Relaxed surfaces of Ba5TaHf4N10 (P4/n)

Miller indices refer to the conventional cell with roughly a = 9.2 Å, c = 8.3 Å. A slab's termination, or an adsorbate's site, needn't be the most stable one. Unless it was free, the lattice is the bulk crystal's, which may come from another functional.

A (001) slab (20 Ba, 16 Hf, 40 N and 4 Ta atoms), relaxed in r2SCAN+rVV10:
80
Lattice="9.1948 0 0 0 9.1948 0 0 0 29.9519" pbc="T T F"
Ba 6.896 6.896 7.659
Ba 8.689 1.362 7.75
Ba 5.104 3.235 7.75
Ba 1.362 5.104 7.75
Ba 3.235 8.689 7.75
N 6.025 0.446 8.202
N 7.767 4.151 8.202
N 4.151 6.025 8.202
N 0.446 7.767 8.202
N 2.299 2.299 8.32
Hf 5.983 0.454 10.151
Ta 2.299 2.299 10.159
Hf 7.809 4.144 10.151
Hf 4.144 5.983 10.151
Hf 0.454 7.809 10.151
N 1.393 0.492 10.804
N 4.106 1.393 10.804
N 0.492 3.205 10.804
N 3.205 4.106 10.804
N 6.896 2.299 10.873
N 5.988 5.091 10.937
N 8.701 5.988 10.937
N 2.299 6.896 10.873
N 5.091 7.804 10.937
N 7.804 8.701 10.937
Hf 8.742 1.381 11.534
Hf 5.05 3.216 11.534
Hf 1.381 5.05 11.534
Ta 6.896 6.896 11.529
Hf 3.216 8.742 11.534
N 6.896 6.896 13.393
N 8.762 1.405 13.513
N 5.03 3.193 13.513
N 1.405 5.03 13.513
N 3.193 8.762 13.513
Ba 5.972 0.479 13.693
Ba 2.299 2.299 13.743
Ba 7.82 4.119 13.693
Ba 4.119 5.972 13.693
Ba 0.479 7.82 13.693
Ba 6.896 6.896 16.209
Ba 8.716 1.374 16.259
Ba 5.076 3.223 16.259
Ba 1.374 5.076 16.259
Ba 3.223 8.716 16.259
N 6.002 0.433 16.439
N 7.79 4.165 16.439
N 4.165 6.002 16.439
N 0.433 7.79 16.439
N 2.299 2.299 16.559
Hf 5.978 0.452 18.417
Ta 2.299 2.299 18.423
Hf 7.814 4.145 18.417
Hf 4.145 5.978 18.417
Hf 0.452 7.814 18.417
N 1.391 0.494 19.015
N 4.104 1.391 19.015
N 0.494 3.207 19.015
N 3.207 4.104 19.015
N 6.896 2.299 19.079
N 5.99 5.089 19.148
N 8.703 5.99 19.148
N 2.299 6.896 19.079
N 5.089 7.802 19.148
N 7.802 8.703 19.148
Hf 8.741 1.386 19.801
Hf 5.051 3.212 19.801
Hf 1.386 5.051 19.801
Ta 6.896 6.896 19.793
Hf 3.212 8.741 19.801
N 6.896 6.896 21.632
N 8.749 1.427 21.75
N 5.044 3.17 21.75
N 1.427 5.044 21.75
N 3.17 8.749 21.75
Ba 5.959 0.506 22.202
Ba 7.833 4.091 22.202
Ba 4.091 5.959 22.202
Ba 0.506 7.833 22.202
Ba 2.299 2.299 22.293

A (001) slab with Ba2 beyond the crystal's formula (42 Ba, 32 Hf, 80 N and 8 Ta atoms), relaxed in r2SCAN+rVV10:
162
Lattice="9.1948 0 0 0 18.3897 0 0 0 34.8828" pbc="T T F"
Ba 0.487 12.434 7.883
Ba 6.91 2.359 10.146
Ba 1.342 0.533 10.217
Ba 3.213 4.051 10.235
Ba 8.723 5.959 10.221
Ba 5.146 7.66 10.176
Ba 6.754 11.255 10.164
Ba 5.042 17.162 10.183
Ba 1.579 9.54 10.289
Ba 3.421 13.473 10.26
Ba 8.564 15.359 10.269
N 0.457 12.349 10.439
N 4.145 1.436 10.706
N 0.451 3.179 10.709
N 6.032 5.034 10.711
N 7.67 8.624 10.68
N 4.185 10.522 10.676
N 5.961 14.355 10.667
N 7.767 17.992 10.691
N 2.302 6.846 10.82
N 2.367 16.198 10.784
Hf 0.455 12.405 12.45
Hf 7.79 8.703 12.62
Hf 4.146 10.556 12.617
Hf 5.985 14.275 12.607
Ta 2.314 16.125 12.617
Hf 7.805 17.966 12.643
Hf 4.145 1.397 12.657
Hf 0.456 3.215 12.66
Hf 5.986 5.045 12.664
Ta 2.301 6.87 12.663
N 1.392 14.271 13.134
N 2.27 11.494 13.23
N 1.394 5.085 13.323
N 4.107 5.986 13.307
N 0.483 7.794 13.271
N 3.189 8.7 13.282
N 8.699 10.599 13.267
N 7.831 13.295 13.29
N 4.101 15.19 13.28
N 6.911 16.098 13.344
N 0.497 17.005 13.257
N 3.213 17.91 13.314
N 5.989 0.501 13.437
N 8.703 1.398 13.442
N 2.301 2.304 13.381
N 5.092 3.21 13.45
N 7.807 4.106 13.445
N 6.887 6.886 13.409
N 5.99 9.682 13.42
N 5.091 12.403 13.355
Ta 6.907 11.497 13.932
Hf 3.201 13.333 13.94
Hf 8.76 15.162 13.95
Hf 1.382 0.457 14.022
Ta 6.898 2.306 14.033
Hf 3.219 4.147 14.044
Hf 8.742 5.978 14.037
Hf 5.041 7.812 14.027
Hf 1.361 9.656 13.959
Hf 5.056 17.011 14.011
N 6.928 11.51 15.797
N 6.9 2.303 15.897
N 1.379 9.659 15.939
N 3.17 13.337 15.917
N 8.784 15.164 15.928
N 1.4 0.427 16
N 3.195 4.176 16.024
N 8.768 6.016 16.015
N 5.015 7.802 16.007
N 5.041 16.971 15.987
Ba 4.123 10.572 16.138
Ba 0.477 12.417 16.118
Ba 5.968 14.262 16.127
Ba 4.12 1.372 16.173
Ba 0.479 3.231 16.199
Ba 5.973 5.084 16.201
Ba 2.287 6.908 16.242
Ba 7.813 8.714 16.174
Ba 2.307 16.088 16.192
Ba 7.827 17.9 16.155
Ba 6.908 11.481 18.641
Ba 1.368 0.49 18.728
Ba 6.888 2.302 18.691
Ba 5.072 7.817 18.745
Ba 1.382 9.676 18.708
Ba 3.221 13.305 18.682
Ba 8.716 15.159 18.684
Ba 5.075 17.017 18.71
Ba 3.227 4.127 18.756
Ba 8.718 5.973 18.765
N 4.154 1.419 18.895
N 7.816 8.73 18.944
N 4.18 10.588 18.876
N 0.427 12.374 18.868
N 6 14.214 18.859
N 7.794 17.963 18.883
N 0.411 3.226 18.955
N 6.025 5.052 18.965
N 2.295 16.087 18.986
N 2.267 6.88 19.086
Hf 0.453 12.412 20.845
Hf 5.976 14.243 20.839
Ta 2.297 16.084 20.85
Hf 4.139 1.378 20.872
Hf 0.434 3.228 20.933
Hf 5.993 5.057 20.943
Hf 7.834 8.733 20.923
Hf 4.154 10.578 20.856
Hf 7.812 17.932 20.86
Ta 2.288 6.893 20.951
N 1.388 14.283 21.438
N 4.103 15.179 21.433
N 0.491 16.992 21.441
N 3.206 17.888 21.446
N 2.284 2.291 21.538
N 4.103 5.986 21.528
N 3.205 8.708 21.462
N 2.308 11.503 21.474
N 6.894 16.086 21.502
N 5.982 0.479 21.569
N 8.697 1.385 21.626
N 5.094 3.199 21.602
N 1.364 5.095 21.592
N 0.496 7.791 21.616
N 6.005 9.69 21.601
N 8.712 10.596 21.612
N 5.088 12.404 21.575
N 7.801 13.305 21.56
N 7.803 4.118 21.748
N 6.925 6.895 21.653
Hf 1.39 0.424 22.239
Ta 6.894 11.52 22.22
Hf 3.209 13.345 22.219
Hf 8.739 15.174 22.223
Hf 5.05 16.993 22.225
Ta 6.881 2.265 22.266
Hf 3.21 4.115 22.276
Hf 5.049 7.834 22.266
Hf 1.405 9.687 22.263
Hf 8.74 5.985 22.433
N 6.828 2.192 24.099
N 6.893 11.543 24.062
N 1.428 0.398 24.191
N 3.233 4.035 24.215
N 5.01 7.867 24.207
N 1.525 9.766 24.202
N 3.163 13.356 24.171
N 8.744 15.211 24.173
N 5.05 16.953 24.177
N 8.738 6.041 24.444
Ba 0.631 3.031 24.614
Ba 5.774 4.916 24.623
Ba 7.616 8.849 24.594
Ba 5.982 14.339 24.648
Ba 4.153 1.228 24.7
Ba 2.441 7.134 24.719
Ba 4.049 10.729 24.707
Ba 0.472 12.43 24.661
Ba 2.285 16.031 24.737
Ba 7.853 17.857 24.666
Ba 8.708 5.956 26.999

A (001) slab with Ba5Hf4N8Ta beyond the crystal's formula (40 Ba, 32 Hf, 78 N and 8 Ta atoms), relaxed in r2SCAN+rVV10:
158
Lattice="9.1948 0 0 0 18.3897 0 0 0 29.9519" pbc="T T F"
Ba 6.688 1.928 7.505
Ba 1.717 0.283 7.638
Ba 8.456 6.189 7.641
Ba 3.489 4.337 7.666
Ba 4.991 8.039 7.722
Ba 6.901 11.57 7.65
Ba 3.173 13.197 7.736
Ba 5.176 16.711 7.698
Ba 1.289 9.689 7.756
Ba 8.767 15.145 7.753
N 4.148 1.413 8.163
N 5.965 5.144 8.173
N 7.774 8.759 8.208
N 4.16 10.642 8.228
N 0.456 12.367 8.221
N 6.057 14.204 8.227
N 7.671 17.862 8.164
N 2.348 6.955 8.298
N 2.319 16.069 8.313
Hf 4.136 1.386 10.122
Hf 5.989 5.068 10.127
Ta 2.301 6.906 10.137
Hf 7.803 17.923 10.112
Hf 0.445 3.202 10.242
Hf 7.8 8.753 10.166
Hf 4.143 10.592 10.182
Hf 0.456 12.404 10.176
Hf 5.997 14.23 10.182
Ta 2.312 16.077 10.161
N 1.387 5.07 10.741
N 2.278 2.296 10.844
N 4.104 5.985 10.782
N 0.491 7.804 10.781
N 3.206 8.703 10.798
N 1.399 14.283 10.801
N 4.118 15.186 10.802
N 0.493 16.992 10.755
N 3.198 17.901 10.771
N 5.984 0.502 10.887
N 8.7 1.397 10.912
N 5.082 3.213 10.888
N 7.815 4.102 10.904
N 6.903 6.895 10.872
N 8.704 10.582 10.949
N 2.3 11.498 10.899
N 6.899 16.096 10.87
N 5.984 9.688 10.952
N 5.094 12.403 10.973
N 7.813 13.297 10.964
Hf 1.374 0.443 11.505
Ta 6.885 2.3 11.489
Hf 3.212 4.142 11.503
Hf 8.752 5.976 11.509
Hf 5.047 7.809 11.527
Hf 1.382 9.643 11.536
Ta 6.9 11.492 11.548
Hf 3.22 13.346 11.548
Hf 8.75 15.181 11.525
Hf 5.051 17.018 11.513
N 6.879 2.297 13.354
N 6.903 11.491 13.411
N 1.4 0.423 13.488
N 3.19 4.156 13.484
N 8.772 5.994 13.49
N 5.028 7.781 13.505
N 1.406 9.621 13.515
N 3.193 13.374 13.527
N 8.772 15.219 13.499
N 5.033 17 13.494
Ba 4.11 1.372 13.692
Ba 0.474 3.214 13.729
Ba 5.97 5.07 13.678
Ba 2.301 6.89 13.739
Ba 7.823 8.707 13.698
Ba 4.12 10.569 13.706
Ba 0.482 12.422 13.708
Ba 5.971 14.281 13.708
Ba 7.82 17.922 13.688
Ba 2.307 16.102 13.765
Ba 6.888 2.288 16.187
Ba 3.224 4.109 16.244
Ba 8.713 5.968 16.244
Ba 5.075 7.821 16.246
Ba 6.894 11.499 16.213
Ba 8.721 15.176 16.223
Ba 1.375 0.468 16.264
Ba 1.372 9.683 16.254
Ba 3.225 13.319 16.274
Ba 5.085 17.018 16.26
N 6.002 5.016 16.425
N 7.789 8.769 16.437
N 4.167 10.609 16.447
N 4.161 1.389 16.458
N 0.422 3.17 16.453
N 2.292 6.899 16.541
N 0.423 12.396 16.462
N 6.005 14.234 16.468
N 7.795 17.967 16.464
N 2.315 16.093 16.598
Hf 4.143 1.372 18.439
Hf 0.445 3.209 18.427
Hf 5.975 5.044 18.404
Ta 2.295 6.898 18.404
Hf 7.813 8.747 18.416
Hf 4.147 10.58 18.425
Hf 0.443 12.413 18.443
Hf 5.982 14.247 18.449
Hf 7.821 17.947 18.447
Ta 2.31 16.09 18.463
N 1.382 5.093 18.988
N 4.101 5.986 18.979
N 0.491 7.808 19.003
N 3.21 8.702 19
N 1.379 14.288 19.048
N 0.495 16.993 19.04
N 2.296 2.294 19.082
N 5.077 3.204 19.15
N 6.895 6.892 19.053
N 2.292 11.494 19.08
N 4.113 15.177 19.064
N 6.917 16.094 19.108
N 3.211 17.888 19.064
N 5.997 0.488 19.181
N 8.702 1.397 19.197
N 7.796 4.107 19.151
N 5.989 9.686 19.154
N 8.704 10.585 19.171
N 5.09 12.405 19.17
N 7.808 13.32 19.211
Hf 8.749 15.187 19.71
Hf 1.392 0.466 19.84
Ta 6.883 2.313 19.791
Hf 3.198 4.16 19.77
Hf 8.739 5.986 19.776
Hf 5.051 7.797 19.77
Hf 1.395 9.637 19.786
Ta 6.894 11.483 19.815
Hf 3.206 13.322 19.825
Hf 5.058 17.003 19.83
N 6.875 2.321 21.639
N 3.138 4.186 21.725
N 8.739 6.023 21.731
N 5.034 7.747 21.724
N 1.421 9.631 21.744
N 6.847 11.434 21.654
N 1.523 0.528 21.788
N 3.229 13.245 21.779
N 5.047 16.977 21.788
Ba 0.428 3.245 22.198
Ba 6.022 5.193 22.216
Ba 7.905 8.7 22.196
Ba 4.204 10.351 22.23
Ba 4.019 1.679 22.254
Ba 2.294 6.82 22.302
Ba 0.739 12.201 22.311
Ba 5.706 14.052 22.286
Ba 7.478 18.107 22.314
Ba 2.507 16.462 22.447

A (001) slab with Ba4 beyond the crystal's formula (44 Ba, 32 Hf, 80 N and 8 Ta atoms), relaxed in r2SCAN+rVV10:
164
Lattice="13.0035 0 0 0 13.0035 0 0 0 34.8828" pbc="T T F"
Ba 4.421 9.095 7.896
Ba 8.582 10.41 7.896
Ba 9.978 0.111 10.211
Ba 0.725 1.384 10.203
Ba 4.604 2.72 10.161
Ba 8.4 3.781 10.161
Ba 12.278 5.118 10.203
Ba 3.025 6.391 10.211
Ba 7.168 7.546 10.269
Ba 11.218 8.987 10.292
Ba 1.786 10.518 10.292
Ba 5.835 11.959 10.269
N 4.454 9.006 10.478
N 8.549 10.499 10.478
N 7.122 1.424 10.701
N 11.116 2.606 10.715
N 1.888 3.896 10.715
N 5.882 5.078 10.701
N 0.632 7.769 10.715
N 12.371 11.736 10.715
N 3.207 0.09 10.82
N 9.796 6.412 10.82
Hf 4.532 9.083 12.471
Hf 8.471 10.422 12.471
Hf 7.152 1.33 12.643
Hf 5.851 5.172 12.643
Ta 3.239 0.027 12.655
Hf 11.069 2.608 12.667
Hf 1.935 3.893 12.667
Ta 9.765 6.475 12.655
Hf 0.651 7.788 12.657
Hf 12.352 11.717 12.657
N 6.502 9.753 13.129
N 9.114 8.441 13.174
N 3.89 11.064 13.174
N 5.167 0.631 13.295
N 2.599 1.92 13.34
N 10.404 4.582 13.34
N 7.837 5.87 13.295
N 11.663 7.143 13.312
N 5.167 7.153 13.314
N 2.635 8.421 13.35
N 10.368 11.084 13.35
N 1.341 12.362 13.312
N 7.836 12.352 13.314
N 11.665 0.635 13.43
N 9.119 1.923 13.413
N 0 3.251 13.428
N 6.502 3.251 13.428
N 3.885 4.579 13.413
N 1.338 5.867 13.43
N 0 9.753 13.36
Hf 7.153 7.827 13.927
Hf 5.851 11.678 13.927
Hf 0.651 1.286 14.046
Hf 4.541 2.591 14.03
Hf 8.462 3.91 14.03
Hf 12.352 5.215 14.046
Ta 3.26 6.508 13.975
Hf 11.033 9.106 13.987
Hf 1.97 10.4 13.987
Ta 9.743 12.997 13.975
N 3.272 6.528 15.84
N 9.732 12.977 15.84
N 7.174 7.859 15.909
N 5.83 11.647 15.909
N 0.681 1.266 16.024
N 4.541 2.556 16.007
N 8.462 3.945 16.007
N 12.322 5.235 16.024
N 11.029 9.081 15.967
N 1.974 10.424 15.967
Ba 7.128 1.302 16.143
Ba 5.875 5.2 16.143
Ba 4.558 9.115 16.14
Ba 8.446 10.391 16.14
Ba 11.059 2.617 16.164
Ba 1.945 3.885 16.164
Ba 9.745 6.515 16.217
Ba 0.627 7.828 16.189
Ba 12.377 11.678 16.189
Ba 3.258 12.99 16.217
Ba 0.627 1.302 18.739
Ba 4.557 2.617 18.718
Ba 8.446 3.885 18.718
Ba 12.377 5.2 18.739
Ba 3.243 6.515 18.666
Ba 7.128 7.828 18.694
Ba 11.059 9.115 18.743
Ba 1.944 10.391 18.743
Ba 5.875 11.678 18.694
Ba 9.76 12.99 18.666
N 7.183 1.266 18.859
N 11.043 2.556 18.876
N 1.96 3.945 18.876
N 5.82 5.235 18.859
N 4.527 9.081 18.916
N 8.476 10.424 18.916
N 9.773 6.528 19.043
N 0.672 7.859 18.974
N 12.331 11.647 18.974
N 3.23 12.977 19.043
Hf 7.153 1.286 20.837
Hf 5.851 5.215 20.837
Hf 11.043 2.591 20.853
Hf 1.961 3.91 20.853
Ta 9.762 6.508 20.908
Hf 4.532 9.106 20.895
Hf 8.472 10.4 20.895
Ta 3.241 12.997 20.908
Hf 0.651 7.827 20.956
Hf 12.352 11.678 20.956
N 5.164 0.635 21.452
N 2.617 1.923 21.47
N 9.101 1.92 21.542
N 0 3.251 21.455
N 6.502 3.251 21.455
N 3.902 4.582 21.542
N 10.386 4.579 21.47
N 7.84 5.867 21.452
N 9.137 8.421 21.533
N 6.502 9.753 21.523
N 3.866 11.084 21.533
N 11.668 0.631 21.588
N 1.335 5.87 21.588
N 5.161 7.143 21.571
N 11.669 7.153 21.569
N 1.335 12.352 21.569
N 7.842 12.362 21.571
N 2.612 8.441 21.709
N 10.391 11.064 21.709
N 0 9.753 21.754
Ta 9.741 0.027 22.227
Hf 0.65 1.33 22.239
Hf 4.567 2.608 22.216
Hf 8.436 3.893 22.216
Hf 12.353 5.172 22.239
Ta 3.263 6.475 22.227
Hf 7.153 7.788 22.226
Hf 5.85 11.717 22.226
Hf 11.034 9.083 22.412
Hf 1.97 10.422 22.412
N 9.709 0.09 24.063
N 3.295 6.412 24.063
N 0.62 1.424 24.182
N 4.614 2.606 24.168
N 8.389 3.896 24.168
N 12.383 5.078 24.182
N 7.134 7.769 24.168
N 5.869 11.736 24.168
N 10.956 9.006 24.404
N 2.047 10.499 24.404
Ba 0.667 7.546 24.613
Ba 4.716 8.987 24.591
Ba 8.288 10.518 24.591
Ba 12.337 11.959 24.613
Ba 3.477 0.111 24.671
Ba 7.227 1.384 24.68
Ba 11.105 2.72 24.721
Ba 1.898 3.781 24.721
Ba 5.777 5.118 24.68
Ba 9.527 6.391 24.671
Ba 10.923 9.095 26.987
Ba 2.08 10.41 26.987
